Relaxed surfaces of Fe3AlSi2 (P4/mmm)

Miller indices refer to the conventional cell with roughly a = 2.8 Å, c = 8.3 Å. A slab's termination, or an adsorbate's site, needn't be the most stable one. Unless it was free, the lattice is the bulk crystal's, which may come from another functional.

A (103) slab (6 Al, 18 Fe and 12 Si atoms), relaxed in PBEsol:
36
Lattice="2.7587 0 0 0 11.7339 0 0 0 24.0774" pbc="T T F"
Al 1.379 3.917 6.988
Fe 0 1.84 7.083
Si 1.379 7.862 7.141
Si 1.379 11.699 7.121
Fe 0 5.997 7.239
Fe 0 9.755 7.234
Al 1.379 1.984 9.07
Si 1.379 5.899 9.095
Si 1.379 9.797 9.12
Fe 0 11.683 9.058
Fe 0 4.028 9.157
Fe 0 7.826 9.17
Si 1.379 3.946 11.037
Fe 0 9.729 10.995
Al 1.379 0.036 11.059
Fe 0 2.076 11.117
Fe 0 5.886 11.072
Si 1.379 7.846 11.087
Si 1.379 2.002 12.99
Fe 0 3.962 13.005
Si 1.379 5.902 13.04
Fe 0 7.772 12.96
Al 1.379 9.812 13.018
Fe 0 0.118 13.082
Fe 0 2.022 14.907
Fe 0 5.82 14.921
Si 1.379 0.051 14.958
Si 1.379 3.949 14.983
Al 1.379 7.864 15.007
Fe 0 9.898 15.019
Fe 0 0.093 16.844
Fe 0 3.851 16.838
Si 1.379 1.986 16.936
Fe 0 8.008 16.995
Si 1.379 9.883 16.956
Al 1.379 5.931 17.089

A (110) slab (6 Al, 18 Fe and 12 Si atoms), relaxed in PBEsol:
36
Lattice="3.9013 0 0 0 8.3182 0 0 0 23.8934" pbc="T T F"
Al 1.951 4.159 6.946
Si 1.951 1.35 7.028
Si 1.951 6.968 7.028
Fe 0 2.632 7.086
Fe 0 5.686 7.086
Fe 0 0 7.17
Si 0 1.387 9.03
Fe 1.951 2.665 9.026
Al 0 4.159 8.98
Fe 1.951 5.653 9.026
Si 0 6.931 9.03
Fe 1.951 0 9.078
Fe 0 0 10.986
Si 1.951 1.394 10.973
Fe 0 2.669 10.968
Al 1.951 4.159 10.964
Fe 0 5.649 10.968
Si 1.951 6.925 10.973
Fe 1.951 0 12.907
Si 0 1.394 12.92
Fe 1.951 2.669 12.925
Al 0 4.159 12.929
Fe 1.951 5.649 12.925
Si 0 6.925 12.92
Fe 0 0 14.816
Si 1.951 1.387 14.864
Fe 0 2.665 14.867
Al 1.951 4.159 14.913
Fe 0 5.653 14.867
Si 1.951 6.931 14.864
Fe 1.951 0 16.723
Fe 1.951 2.632 16.808
Fe 1.951 5.686 16.808
Si 0 1.35 16.866
Al 0 4.159 16.947
Si 0 6.968 16.866

A (102) slab (10 Al, 30 Fe and 20 Si atoms), relaxed in PBEsol:
60
Lattice="2.7587 0 0 0 19.9633 0 0 0 25.6347" pbc="T T F"
Al 1.379 2.494 7.045
Fe 0 0.573 7.425
Fe 0 10.614 7.491
Si 1.379 8.802 7.844
Si 1.379 18.731 7.825
Fe 0 6.928 8.31
Fe 0 16.863 8.305
Si 1.379 5.074 8.569
Si 1.379 14.991 8.577
Fe 0 3.233 8.934
Fe 0 13.165 8.973
Al 1.379 1.158 9.356
Al 1.379 11.172 9.362
Fe 0 9.165 9.732
Fe 0 19.124 9.727
Si 1.379 17.289 10.143
Si 1.379 7.323 10.156
Fe 0 5.379 10.549
Fe 0 15.359 10.557
Si 1.379 3.497 10.857
Si 1.379 13.477 10.852
Fe 0 1.681 11.318
Fe 0 11.662 11.339
Al 1.379 9.644 11.677
Al 1.379 19.618 11.669
Fe 0 7.616 12
Fe 0 17.591 11.993
Si 1.379 15.764 12.446
Si 1.379 5.788 12.451
Fe 0 3.882 12.817
Fe 0 13.864 12.817
Si 1.379 1.977 13.184
Si 1.379 11.964 13.189
Fe 0 0.148 13.634
Fe 0 10.137 13.641
Al 1.379 8.11 13.966
Al 1.379 18.084 13.958
Fe 0 6.084 14.316
Fe 0 16.065 14.295
Si 1.379 4.267 14.778
Si 1.379 14.251 14.783
Fe 0 2.386 15.085
Fe 0 12.369 15.078
Si 1.379 0.442 15.478
Si 1.379 10.439 15.491
Fe 0 8.604 15.907
Fe 0 18.563 15.902
Al 1.379 6.606 16.278
Al 1.379 16.555 16.273
Fe 0 4.532 16.7
Fe 0 14.563 16.661
Si 1.379 2.691 17.066
Si 1.379 12.737 17.057
Fe 0 0.836 17.325
Fe 0 10.865 17.33
Si 1.379 8.997 17.81
Si 1.379 18.925 17.79
Fe 0 17.113 18.144
Fe 0 7.191 18.209
Al 1.379 5.27 18.59

A (111) slab (12 Al, 36 Fe and 24 Si atoms), relaxed in PBEsol:
72
Lattice="3.9013 0 0 0 17.0877 0 0 0 25.5349" pbc="T T F"
Al 0 3.622 7.091
Fe 1.951 5.15 7.483
Fe 0 13.85 7.561
Si 0 6.373 7.68
Si 1.951 15.042 7.657
Fe 1.951 7.636 8.129
Fe 0 16.255 8.166
Si 1.951 0.491 8.257
Si 0 8.948 8.265
Fe 1.951 10.174 8.591
Fe 0 1.647 8.653
Al 0 11.689 8.814
Al 1.951 3.129 8.883
Fe 1.951 13.181 9.175
Fe 0 4.594 9.337
Si 1.951 5.846 9.644
Si 0 14.445 9.687
Fe 0 7.188 9.986
Fe 1.951 15.773 9.988
Si 1.951 8.552 10.244
Si 0 0.027 10.321
Fe 0 9.808 10.497
Fe 1.951 1.269 10.553
Al 1.951 11.264 10.771
Al 0 2.703 10.875
Fe 1.951 4.15 11.222
Fe 0 12.703 11.162
Si 1.951 13.942 11.438
Si 0 5.393 11.515
Fe 1.951 6.756 11.838
Fe 0 15.306 11.854
Si 0 8.127 12.129
Si 1.951 16.678 12.169
Fe 1.951 9.37 12.402
Fe 0 0.817 12.494
Al 0 10.812 12.734
Al 1.951 2.267 12.8
Fe 1.951 12.262 13.041
Fe 0 3.709 13.133
Si 1.951 4.953 13.406
Si 0 13.49 13.366
Fe 0 6.323 13.697
Fe 1.951 14.861 13.681
Si 1.951 7.686 14.02
Si 0 16.225 14.097
Fe 0 8.929 14.313
Fe 1.951 0.376 14.373
Al 1.951 10.377 14.66
Al 0 1.815 14.764
Fe 1.951 3.271 15.038
Fe 0 11.81 14.982
Si 1.951 13.052 15.214
Si 0 4.528 15.291
Fe 1.951 5.892 15.549
Fe 0 14.394 15.547
Si 1.951 15.723 15.848
Si 0 7.233 15.891
Fe 1.951 8.486 16.198
Fe 0 16.986 16.36
Al 1.951 1.39 16.721
Al 0 9.951 16.652
Fe 0 2.905 16.944
Fe 1.951 11.432 16.882
Si 1.951 4.131 17.27
Si 0 12.588 17.277
Fe 0 5.443 17.406
Fe 1.951 13.912 17.369
Si 1.951 6.706 17.855
Si 0 15.125 17.878
Fe 1.951 16.317 17.974
Fe 0 7.93 18.052
Al 1.951 9.457 18.444
